Relaxed structures: C2/m In2Si2O7(010) on P-3m1 MgCl2(0001)

3 cells of In2Si2O7(010) on 8 of MgCl2(0001), with [101] along [11-20]; the film is strained by +3.3% and −4.2% in the plane and +0.1% along its normal. The learned potential PET-MAD placed the film on the substrate, for up to three pairs of terminations. DFT then relaxed up to 6 Å on each side of the interface, with the rest of the substrate held and the rest of the film rigid, and the same atoms of each slab alone.

The interface (64 Cl, 30 In, 32 Mg, 105 O and 30 Si atoms), relaxed in r2SCAN+rVV10:
261
Lattice="7.2295 0 0 0 12.5219 0 0 0 57.6" pbc="T T F"
Cl 1.804 1.04 7.227
Cl 5.419 1.04 7.227
Cl 3.611 4.17 7.227
Cl 7.226 4.17 7.227
Cl 1.804 7.301 7.227
Cl 5.419 7.301 7.227
Cl 3.611 10.431 7.227
Cl 7.226 10.431 7.227
Mg 1.801 3.126 8.605
Mg 5.416 3.126 8.605
Mg 3.608 6.256 8.605
Mg 7.223 6.256 8.605
Mg 1.801 9.387 8.605
Mg 5.416 9.387 8.605
Mg 3.608 12.517 8.605
Mg 7.223 12.517 8.605
Cl 3.61 2.082 9.969
Cl 7.225 2.082 9.969
Cl 1.802 5.213 9.969
Cl 5.417 5.213 9.969
Cl 3.61 8.343 9.969
Cl 7.225 8.343 9.969
Cl 1.802 11.474 9.969
Cl 5.417 11.474 9.969
Cl 1.807 1.044 13.063
Cl 5.422 1.044 13.063
Cl 0 4.174 13.063
Cl 3.615 4.174 13.063
Cl 1.807 7.304 13.063
Cl 5.422 7.304 13.063
Cl 0 10.435 13.063
Cl 3.615 10.435 13.063
Mg 0 0 14.429
Mg 3.615 0 14.429
Mg 1.807 3.13 14.429
Mg 5.422 3.13 14.429
Mg 0 6.261 14.429
Mg 3.615 6.261 14.429
Mg 1.807 9.391 14.429
Mg 5.422 9.391 14.429
Cl 0 2.087 15.795
Cl 3.615 2.087 15.795
Cl 1.807 5.218 15.795
Cl 5.422 5.218 15.795
Cl 0 8.348 15.795
Cl 3.615 8.348 15.795
Cl 1.807 11.478 15.795
Cl 5.422 11.478 15.795
Cl 1.807 1.044 18.907
Cl 5.422 1.044 18.907
Cl 0 4.174 18.907
Cl 3.615 4.174 18.907
Cl 1.807 7.304 18.907
Cl 5.422 7.304 18.907
Cl 0 10.435 18.907
Cl 3.615 10.435 18.907
Mg 0 0 20.273
Mg 3.615 0 20.273
Mg 1.807 3.13 20.273
Mg 5.422 3.13 20.273
Mg 0 6.261 20.273
Mg 3.615 6.261 20.273
Mg 1.807 9.391 20.273
Mg 5.422 9.391 20.273
Cl 0 2.087 21.64
Cl 3.615 2.087 21.64
Cl 1.807 5.218 21.64
Cl 5.422 5.218 21.64
Cl 0 8.348 21.64
Cl 3.615 8.348 21.64
Cl 1.807 11.478 21.64
Cl 5.422 11.478 21.64
Cl 7.21 4.161 24.649
Cl 1.811 7.307 24.62
Cl 3.602 4.15 24.714
Cl 5.41 7.327 24.662
Cl 3.629 10.454 24.736
Cl 1.82 1.017 24.83
Cl 5.416 1.04 24.769
Cl 0.012 10.463 24.77
Mg 0 6.269 25.98
Mg 3.583 6.279 26.047
Mg 1.83 9.33 26.049
Mg 1.747 3.177 26.099
Mg 5.448 3.163 26.07
Mg 5.423 9.378 26.132
Mg 7.203 0.017 26.202
Mg 3.67 12.484 26.154
Cl 1.759 5.258 27.398
Cl 5.405 5.277 27.396
Cl 0.022 8.297 27.41
Cl 3.611 8.321 27.429
Cl 3.602 2.137 27.473
Cl 7.198 2.138 27.492
Cl 1.835 11.4 27.502
Cl 5.439 11.449 27.528
O 0.85 0.278 30.147
O 4.257 0.5 30.137
O 3.298 4.434 30.119
O 6.7 4.693 30.146
O 5.671 8.6 30.128
O 1.843 8.876 30.121
In 3.772 2.467 30.23
In 6.18 6.645 30.223
In 1.36 10.84 30.228
O 2.565 6.654 31.226
O 0.165 2.491 31.286
O 4.955 10.803 31.257
Si 1.008 1.146 31.523
Si 6.531 3.821 31.523
Si 3.417 5.316 31.493
Si 1.712 7.99 31.493
Si 5.825 9.478 31.507
Si 4.118 12.151 31.514
O 4.907 5.954 31.747
O 0.222 7.349 31.745
O 0.079 10.133 31.745
O 2.503 1.78 31.756
O 5.043 3.172 31.752
O 2.623 11.523 31.759
O 0.548 0.343 32.884
O 4.588 0.431 32.872
O 2.943 4.519 32.854
O 6.984 4.62 32.888
O 5.365 8.682 32.873
O 2.18 8.784 32.859
In 3.769 2.479 33.33
In 6.179 6.653 33.331
In 1.355 10.818 33.331
In 6.179 0.389 34.256
In 1.362 4.566 34.255
In 3.768 8.737 34.253
O 5.441 2.399 34.596
O 2.096 2.556 34.595
O 0.625 6.576 34.594
O 4.502 6.726 34.593
O 3.03 10.745 34.596
O 6.911 10.899 34.593
O 2.562 0.39 35.936
O 0.151 1.129 35.935
Si 1.671 1.717 35.936
Si 5.866 3.236 35.935
O 0.157 3.826 35.934
O 4.972 4.564 35.936
O 2.561 5.303 35.935
Si 4.081 5.891 35.936
Si 1.047 7.41 35.935
O 2.567 8 35.934
O 0.152 8.738 35.936
O 4.971 9.477 35.935
Si 6.491 10.065 35.936
Si 3.457 11.584 35.935
O 4.977 12.174 35.934
O 5.458 2.411 37.295
O 2.091 2.543 37.29
O 0.638 6.585 37.295
O 4.501 6.718 37.29
O 3.048 10.759 37.295
O 6.911 10.892 37.29
In 6.181 0.389 37.593
In 1.361 4.563 37.593
In 3.771 8.737 37.593
In 3.772 2.477 38.59
In 6.182 6.651 38.59
In 1.362 10.825 38.59
O 0.635 0.327 38.889
O 4.502 0.455 38.896
O 3.045 4.501 38.889
O 6.912 4.629 38.896
O 5.455 8.675 38.889
O 2.092 8.803 38.896
Si 1.047 1.149 40.249
O 2.567 1.739 40.248
O 0.152 2.477 40.25
O 4.971 3.216 40.249
Si 6.491 3.804 40.25
Si 3.457 5.323 40.249
O 4.977 5.913 40.248
O 2.562 6.651 40.25
O 0.151 7.39 40.249
Si 1.671 7.978 40.25
Si 5.866 9.497 40.249
O 0.157 10.087 40.248
O 4.972 10.825 40.25
O 2.561 11.564 40.249
Si 4.081 12.152 40.25
O 0.638 0.324 41.609
O 4.501 0.457 41.603
O 3.048 4.498 41.609
O 6.911 4.63 41.603
O 5.458 8.672 41.609
O 2.091 8.805 41.603
In 3.771 2.476 41.907
In 6.181 6.65 41.907
In 1.361 10.824 41.907
In 6.182 0.39 42.904
In 1.362 4.564 42.904
In 3.772 8.738 42.904
O 5.455 2.414 43.202
O 2.092 2.542 43.21
O 0.635 6.588 43.202
O 4.502 6.716 43.21
O 3.045 10.762 43.202
O 6.912 10.89 43.21
O 2.562 0.39 44.564
O 0.151 1.129 44.563
Si 1.671 1.717 44.564
Si 5.866 3.236 44.563
O 0.157 3.826 44.562
O 4.972 4.564 44.564
O 2.561 5.303 44.563
Si 4.081 5.891 44.564
Si 1.047 7.41 44.563
O 2.567 8 44.562
O 0.152 8.738 44.564
O 4.971 9.477 44.563
Si 6.491 10.065 44.564
Si 3.457 11.584 44.563
O 4.977 12.174 44.562
O 5.442 2.396 45.898
O 2.093 2.555 45.903
O 0.622 6.57 45.898
O 4.503 6.729 45.903
O 3.032 10.744 45.898
O 6.913 10.903 45.903
In 6.177 0.389 46.245
In 1.358 4.563 46.245
In 3.767 8.737 46.245
In 3.769 2.479 47.164
In 6.179 6.653 47.164
In 1.359 10.827 47.164
O 0.528 0.337 47.646
O 4.598 0.445 47.646
O 2.938 4.511 47.646
O 7.008 4.619 47.646
O 5.348 8.685 47.646
O 2.188 8.793 47.646
O 2.487 1.782 48.734
O 5.048 3.178 48.733
O 4.896 5.956 48.734
O 0.228 7.352 48.733
O 0.077 10.13 48.734
O 2.638 11.526 48.733
Si 1.005 1.141 49.001
Si 6.532 3.816 49.002
Si 3.414 5.315 49.001
Si 1.712 7.99 49.002
Si 5.824 9.489 49.001
Si 4.122 12.164 49.002
O 0.151 2.477 49.272
O 2.561 6.651 49.272
O 4.971 10.825 49.272
In 3.767 2.481 50.252
In 6.177 6.654 50.252
In 1.357 10.828 50.252
O 0.881 0.253 50.376
O 4.242 0.532 50.376
O 3.291 4.427 50.376
O 6.652 4.706 50.376
O 5.701 8.601 50.376
O 1.832 8.88 50.376

The strained slab of C2/m In2Si2O7(010) alone (30 In, 105 O and 30 Si atoms), relaxed in r2SCAN+rVV10:
165
Lattice="7.2295 0 0 0 12.5219 0 0 0 33.6" pbc="T T F"
O 0.881 0.255 6.673
O 4.246 0.525 6.673
O 3.29 4.429 6.672
O 6.656 4.698 6.672
O 5.701 8.603 6.672
O 1.836 8.872 6.672
In 3.768 2.477 6.789
In 6.178 6.651 6.789
In 1.359 10.825 6.789
O 0.153 2.477 7.786
O 2.563 6.65 7.786
O 4.973 10.824 7.786
Si 1.006 1.14 8.049
Si 6.53 3.814 8.049
Si 3.416 5.314 8.049
Si 1.71 7.988 8.049
Si 5.826 9.488 8.049
Si 4.12 12.162 8.049
O 2.491 1.784 8.31
O 5.045 3.17 8.311
O 4.901 5.958 8.31
O 0.225 7.345 8.311
O 0.082 10.132 8.311
O 2.634 11.519 8.311
O 0.535 0.342 9.411
O 4.591 0.437 9.411
O 2.945 4.516 9.411
O 7.001 4.611 9.411
O 5.355 8.69 9.411
O 2.181 8.785 9.411
In 3.768 2.476 9.883
In 6.178 6.65 9.883
In 1.358 10.824 9.883
In 6.178 0.389 10.8
In 1.359 4.563 10.8
In 3.769 8.737 10.8
O 5.441 2.397 11.149
O 2.094 2.554 11.147
O 0.622 6.571 11.149
O 4.504 6.728 11.147
O 3.032 10.745 11.149
O 6.914 10.902 11.147
O 2.562 0.389 12.487
O 0.151 1.129 12.486
Si 1.671 1.716 12.487
Si 5.867 3.236 12.486
O 0.158 3.825 12.485
O 4.972 4.563 12.487
O 2.561 5.303 12.486
Si 4.081 5.89 12.487
Si 1.047 7.41 12.486
O 2.567 7.999 12.485
O 0.152 8.737 12.487
O 4.971 9.476 12.486
Si 6.491 10.064 12.487
Si 3.457 11.584 12.486
O 4.977 12.173 12.485
O 5.458 2.41 13.845
O 2.091 2.543 13.841
O 0.638 6.584 13.845
O 4.501 6.717 13.841
O 3.048 10.758 13.845
O 6.911 10.891 13.841
In 6.181 0.388 14.144
In 1.361 4.562 14.144
In 3.771 8.736 14.144
In 3.772 2.476 15.141
In 6.182 6.65 15.141
In 1.363 10.824 15.141
O 0.636 0.326 15.439
O 4.502 0.454 15.447
O 3.045 4.5 15.439
O 6.912 4.628 15.447
O 5.455 8.674 15.439
O 2.092 8.802 15.447
Si 1.047 1.149 16.8
O 2.567 1.738 16.799
O 0.152 2.476 16.801
O 4.971 3.216 16.8
Si 6.491 3.803 16.801
Si 3.457 5.323 16.8
O 4.977 5.912 16.799
O 2.562 6.65 16.801
O 0.151 7.389 16.8
Si 1.671 7.977 16.801
Si 5.867 9.497 16.8
O 0.158 10.086 16.799
O 4.972 10.824 16.801
O 2.561 11.563 16.8
Si 4.081 12.151 16.801
O 0.638 0.323 18.159
O 4.501 0.456 18.154
O 3.048 4.497 18.159
O 6.911 4.63 18.154
O 5.458 8.671 18.159
O 2.091 8.804 18.154
In 3.771 2.475 18.458
In 6.181 6.649 18.458
In 1.361 10.823 18.458
In 6.182 0.389 19.454
In 1.363 4.563 19.454
In 3.772 8.737 19.454
O 5.455 2.413 19.753
O 2.092 2.541 19.761
O 0.636 6.587 19.753
O 4.502 6.715 19.761
O 3.045 10.761 19.753
O 6.912 10.889 19.761
O 2.562 0.389 21.115
O 0.151 1.129 21.113
Si 1.671 1.716 21.115
Si 5.867 3.236 21.113
O 0.158 3.825 21.113
O 4.972 4.563 21.115
O 2.561 5.303 21.113
Si 4.081 5.89 21.115
Si 1.047 7.41 21.113
O 2.567 7.999 21.113
O 0.152 8.737 21.115
O 4.971 9.476 21.113
Si 6.491 10.064 21.115
Si 3.457 11.584 21.113
O 4.977 12.173 21.113
O 5.442 2.396 22.449
O 0.622 6.57 22.449
O 3.032 10.744 22.449
O 2.093 2.555 22.454
O 4.503 6.729 22.454
O 6.913 10.902 22.454
In 6.178 0.389 22.796
In 1.358 4.562 22.796
In 3.768 8.736 22.796
In 3.769 2.479 23.715
In 6.179 6.653 23.715
In 1.359 10.827 23.715
O 0.528 0.336 24.197
O 4.598 0.444 24.197
O 2.938 4.51 24.197
O 7.008 4.618 24.197
O 5.348 8.684 24.197
O 2.188 8.792 24.197
O 2.487 1.782 25.284
O 5.048 3.177 25.284
O 4.897 5.956 25.284
O 0.228 7.351 25.284
O 0.077 10.13 25.284
O 2.638 11.525 25.284
Si 1.005 1.14 25.551
Si 6.532 3.816 25.553
Si 3.415 5.314 25.551
Si 1.713 7.99 25.553
Si 5.824 9.488 25.551
Si 4.122 12.164 25.553
O 0.151 2.476 25.823
O 2.561 6.65 25.823
O 4.971 10.824 25.823
In 3.767 2.48 26.803
In 6.177 6.654 26.803
In 1.357 10.828 26.803
O 0.882 0.252 26.927
O 4.242 0.532 26.927
O 3.291 4.426 26.927
O 6.652 4.706 26.927
O 5.701 8.6 26.927
O 1.833 8.88 26.927
